Relaxed surfaces of AuZnRb (P-3m1)

Miller indices refer to the conventional cell with roughly a = 4.5 Å, c = 10.5 Å. A slab's termination, or an adsorbate's site, needn't be the most stable one. Unless it was free, the lattice is the bulk crystal's, which may come from another functional.

A (0001) slab (4 Au, 4 Rb and 4 Zn atoms), relaxed in r2SCAN with the first 6 atoms held:
12
Lattice="4.4995 0 0 0 7.7934 0 0 0 26.636" pbc="T T F"
Rb 2.25 1.299 12.383
Rb 0 5.196 12.383
Zn 0 2.598 15.309
Zn 2.25 6.494 15.309
Au 0 0 15.535
Au 2.25 3.897 15.535
Rb 2.25 7.523 8.81
Au 0 2.148 9.943
Au 2.25 3.957 10.052
Zn 0 5.213 15.747
Zn 2.25 1.294 15.787
Rb 0 2.589 18.464

A (0001) slab (2 Au, 2 Rb and 2 Zn atoms), relaxed in r2SCAN with the first 2 atoms held:
6
Lattice="4.4995 0 0 -2.2497 3.8967 0 0 0 23.7104" pbc="T T F"
Rb 0 2.598 11.327
Au 0 0 13.544
Zn 0 2.598 7.997
Au 0 0 8.332
Zn 2.25 1.299 8.302
Rb 2.25 1.299 15.678

A (10-12) slab (10 Au, 10 Rb and 10 Zn atoms), relaxed in r2SCAN:
30
Lattice="4.4995 0 0 0 13.2664 0 0 0 30.3508" pbc="T T F"
Rb 2.25 2.013 8.381
Zn 0 12.166 8.366
Au 0 4.69 8.465
Rb 2.25 7.328 8.624
Au 2.25 11.333 9.215
Zn 0 10.088 9.946
Zn 2.25 9.691 11.223
Au 2.25 2.285 11.822
Rb 0 12.98 11.814
Rb 0 4.837 11.892
Au 0 8.675 12.085
Zn 2.25 7.728 12.936
Zn 0 7.319 14.277
Rb 2.25 10.408 15.075
Au 2.25 6.399 15.175
Au 0 13.032 15.175
Rb 2.25 2.391 15.276
Zn 0 5.479 16.074
Zn 2.25 5.07 17.415
Au 0 4.124 18.266
Rb 0 7.961 18.458
Au 2.25 10.513 18.529
Rb 0 13.085 18.537
Zn 2.25 3.107 19.127
Zn 0 2.71 20.405
Au 2.25 1.466 21.136
Rb 2.25 5.47 21.727
Au 0 8.108 21.885
Zn 0 0.632 21.984
Rb 2.25 10.785 21.97

A (10-13) slab (10 Au, 10 Rb and 10 Zn atoms), relaxed in r2SCAN with the first 12 atoms held:
30
Lattice="4.4995 0 0 2.2497 15.8719 0 0 0 29.2273" pbc="T T F"
Au 2.25 0.761 12.616
Zn 2.25 8.371 13.222
Rb 4.499 3.217 13.37
Au 4.499 7.262 13.934
Rb 4.499 11.307 14.498
Zn 2.25 6.153 14.646
Au 2.25 13.763 15.252
Zn 4.499 5.501 15.857
Rb 2.25 0.347 16.006
Au 2.25 4.392 16.57
Rb 2.25 8.437 17.133
Zn 4.499 3.283 17.282
Zn 2.25 14.263 8.429
Au 4.499 13.255 9.054
Rb 2.25 1.366 9.184
Zn 2.25 11.845 9.455
Au 4.499 3.849 9.958
Rb 2.25 6.413 10.34
Zn 4.499 11.107 10.5
Au 2.25 10.136 11.371
Rb 2.25 14.203 11.916
Zn 4.499 9.006 12.003
Au 4.499 10.961 18.038
Zn 2.25 2.677 18.471
Rb 2.25 13.497 18.664
Au 4.499 1.347 18.997
Zn 2.25 0.401 19.704
Rb 4.499 5.015 20.201
Au 2.25 7.554 20.586
Rb 4.499 9.876 21.191

A (10-11) slab (8 Au, 8 Rb and 8 Zn atoms), relaxed in r2SCAN with the first 9 atoms held:
24
Lattice="4.4995 0 0 2.2497 11.4213 0 0 0 30.3287" pbc="T T F"
Rb 4.499 11.281 12.542
Zn 2.25 8.088 12.765
Au 4.499 7.433 13.909
Zn 2.25 6.778 15.053
Rb 4.499 3.584 15.276
Au 2.25 1.058 15.74
Rb 2.25 9.952 16.205
Zn 4.499 6.759 16.428
Au 2.25 6.103 17.572
Rb 4.499 6.468 8.008
Au 2.25 3.881 8.206
Rb 4.499 1.241 8.725
Zn 4.499 9.639 9.385
Au 2.25 8.885 10.263
Zn 4.499 8.039 11.414
Rb 2.25 4.881 11.525
Au 4.499 2.379 11.981
Zn 4.499 5.388 18.631
Rb 2.25 1.853 19.312
Au 2.25 10.721 19.517
Zn 2.25 5.357 19.971
Rb 4.499 8.366 20.432
Au 4.499 4.601 21.097
Zn 2.25 4.166 22.192

A (0001) slab (6 Au, 6 Rb and 6 Zn atoms), relaxed in r2SCAN with the first 9 atoms held:
18
Lattice="7.7934 0 0 3.8967 6.7492 0 0 0 26.636" pbc="T T F"
Rb 5.196 0 12.383
Rb 1.299 2.25 12.383
Rb 5.196 4.499 12.383
Zn 2.598 0 15.309
Zn 6.494 2.25 15.309
Zn 2.598 4.499 15.309
Au 0 0 15.535
Au 3.897 2.25 15.535
Au 7.793 4.499 15.535
Rb 2.598 0 8.578
Rb 2.598 4.499 8.578
Au 7.32 0.82 9.815
Au 4.844 2.25 9.815
Au 7.32 3.679 9.815
Zn 1.313 2.25 15.774
Zn 5.189 4.511 15.774
Zn 9.085 6.737 15.774
Rb 6.494 2.25 18.454
